Relaxed structures from a DFT study of O on Sb's site at the intrinsic stacking fault on (111) in GaSb (F-43m)

They can include metastable forms and reference structures, such as a clean host or a free molecule. Learned potentials proposed many of the starting structures, and made any amorphous part.

A guest at one site (Ga96OSb95, charge +1), relaxed in r2SCAN:
192
Lattice="13.009 -7.5107 0 0 15.0215 0 0 0 28.3559" pbc="T T T"
Ga 8.747 0.006 0.004
Ga 6.491 3.78 -0.002
Ga 6.538 11.199 0.004
Ga 4.779 -0.255 0.163
Sb 0.108 0.066 2.472
Sb 2.164 3.628 2.472
Sb 10.865 -3.769 2.632
Sb 8.716 -0.003 2.65
Sb 6.53 3.749 2.642
Sb 10.881 3.754 2.626
Sb 0.025 7.483 2.631
Sb 4.357 7.477 2.625
Sb 8.709 7.503 2.632
Sb 2.186 11.248 2.641
Sb 4.369 -0.019 2.718
Sb 6.529 11.231 2.65
Ga 2.192 6.168 3.424
Ga 10.931 6.284 3.424
Ga 8.71 -5.022 3.534
Ga 6.577 -1.292 3.544
Ga 10.874 -1.275 3.534
Ga 0.026 2.488 3.531
Ga 4.347 2.522 3.509
Ga 8.705 2.507 3.524
Ga 6.537 6.251 3.525
Ga 0.024 9.991 3.525
Ga 4.35 9.985 3.524
Ga 2.158 13.752 3.509
Sb 2.186 6.206 6.109
Sb 10.895 6.27 6.109
Sb 2.177 -1.254 6.166
Sb 6.527 -1.265 6.193
Sb 10.861 -1.262 6.186
Sb 0.014 2.496 6.179
Sb 4.343 2.497 6.166
Sb 8.696 2.503 6.176
Sb 6.526 6.254 6.176
Sb 0.016 9.998 6.176
Sb 4.349 9.995 6.176
Sb 8.691 10.002 6.186
Ga 8.718 5.019 7.027
Ga 2.181 8.718 7.027
Ga 8.699 -2.518 7.074
Ga 2.179 1.246 7.063
Ga 10.857 1.242 7.07
Ga 6.519 1.252 7.051
Ga 0.023 4.997 7.062
Ga 4.353 5 7.055
Ga 10.861 8.749 7.062
Ga 6.521 8.754 7.07
Ga 0.016 12.508 7.055
Ga 4.344 12.506 7.051
Sb 8.681 -2.509 9.725
Sb 2.176 1.247 9.716
Sb 6.511 1.25 9.707
Sb 10.849 1.248 9.723
Sb 0.012 5.003 9.716
Sb 4.343 5.005 9.71
Sb 8.694 5.012 9.692
Sb 2.174 8.741 9.692
Sb 6.511 8.757 9.723
Sb 10.85 8.754 9.716
Sb 0.005 12.513 9.71
Sb 4.342 12.513 9.707
Ga 6.508 -3.758 10.608
Ga 10.853 -3.762 10.604
Ga 0.009 -0.006 10.607
Ga 4.343 -0.003 10.601
Ga 8.678 -0.001 10.608
Ga 2.178 3.752 10.607
Ga 6.52 3.759 10.585
Ga 10.847 3.755 10.608
Ga 0.009 7.506 10.61
Ga 4.34 7.507 10.608
Ga 8.682 7.506 10.61
Ga 2.173 11.252 10.585
Sb 6.499 -3.752 13.28
Sb 10.841 -3.756 13.277
Sb 4.333 0.001 13.274
Sb 8.666 0.002 13.28
Sb 2.167 3.757 13.278
Sb 6.502 3.759 13.264
Sb 10.834 3.761 13.282
Sb 0.001 7.513 13.284
Sb 4.328 7.513 13.282
Sb 8.67 7.508 13.284
Sb 13.007 7.511 13.278
Sb 2.164 11.265 13.263
Ga 10.838 -6.259 14.174
Ga 8.671 -2.504 14.171
Ga 13.006 -2.503 14.174
Ga 2.164 1.253 14.167
Ga 6.495 1.259 14.169
Ga 10.836 1.255 14.166
Ga 4.334 5.007 14.17
Ga 8.659 5.004 14.184
Ga 13.007 5.007 14.169
Ga 2.163 8.774 14.184
Ga 6.499 8.764 14.166
Ga 4.325 12.52 14.169
Sb 10.831 -6.254 16.848
Sb 4.319 -2.49 16.844
Sb 8.668 -2.499 16.845
Sb 13.001 -2.495 16.848
Sb 2.155 1.261 16.841
Sb 6.485 1.262 16.844
Sb 10.828 1.261 16.837
Sb 4.322 5.017 16.845
Sb 12.994 5.016 16.845
Sb 6.491 8.771 16.837
Sb 8.641 5.004 16.861
Sb 2.156 8.794 16.861
Ga 13.002 -7.503 17.735
Ga 10.837 -3.752 17.742
Ga 6.49 -3.744 17.718
Ga 4.317 0.013 17.737
Ga 8.658 0.01 17.717
Ga 12.998 0.013 17.726
Ga 2.159 3.761 17.735
Ga 10.823 3.764 17.727
Ga 4.322 7.525 17.728
Ga 8.657 7.516 17.726
Ga 6.467 3.753 17.77
Ga 2.153 11.303 17.769
Sb 12.988 -7.499 20.398
Sb 6.479 -3.741 20.371
Sb 10.831 -3.749 20.406
Sb 4.309 0.016 20.404
Sb 8.648 0.016 20.371
Sb 12.991 0.019 20.38
Sb 6.439 3.746 20.443
Sb 2.148 3.768 20.398
Sb 10.813 3.769 20.382
Sb 4.311 7.529 20.382
Sb 8.647 7.518 20.38
Sb 2.144 11.329 20.443
Ga 10.817 -1.231 21.248
Ga 8.643 10.027 21.248
Ga 6.485 -1.239 21.255
Ga 0.001 2.504 21.289
Ga 8.644 2.516 21.262
Ga 12.986 2.524 21.263
Ga 2.146 6.277 21.268
Ga 6.476 6.27 21.263
Ga 10.815 6.271 21.267
Ga 4.312 10.035 21.263
Ga 2.147 -1.171 21.369
Ga 4.257 2.484 21.369
Sb 6.484 -1.24 23.911
Sb 10.797 -1.213 23.901
Sb 8.633 2.526 23.919
Sb 12.98 2.518 23.917
Sb 2.147 6.263 23.922
Sb 6.478 6.278 23.917
Sb 10.827 6.276 23.921
Sb 4.297 10.038 23.919
Sb 8.618 10.034 23.901
Sb 12.96 -4.979 23.968
Sb 2.128 -1.12 24.084
Sb 4.204 2.474 24.084
Ga 4.307 -2.469 24.781
Ga 8.652 -2.49 24.792
Ga 12.953 -2.462 24.775
Ga 6.461 1.261 24.781
Ga 10.807 1.28 24.799
Ga 4.327 5.015 24.804
Ga 8.653 5.032 24.79
Ga 12.999 5.013 24.804
Ga 2.137 8.769 24.791
Ga 6.465 8.78 24.8
Ga 10.777 8.792 24.775
Ga 1.978 1.363 25.269
O 1.645 1.555 27.247
Sb 10.863 -6.217 27.417
Sb 8.658 -2.495 27.448
Sb 12.984 -2.543 27.417
Sb 6.582 1.284 27.438
Sb 10.905 1.289 27.45
Sb 4.232 4.85 27.441
Sb 8.681 5 27.445
Sb 2.179 8.759 27.445
Sb 4.348 12.435 27.438
Sb 0.084 12.688 27.441
Sb 6.506 8.689 27.45
Ga 0.268 0.35 28.093
Ga 2.001 3.349 28.093
Ga 10.813 -3.738 28.333
Ga 10.908 3.837 28.337
Ga 4.3 7.412 28.336
Ga 0.041 7.48 28.343
Ga 8.721 7.491 28.343
Ga 2.141 11.267 28.353
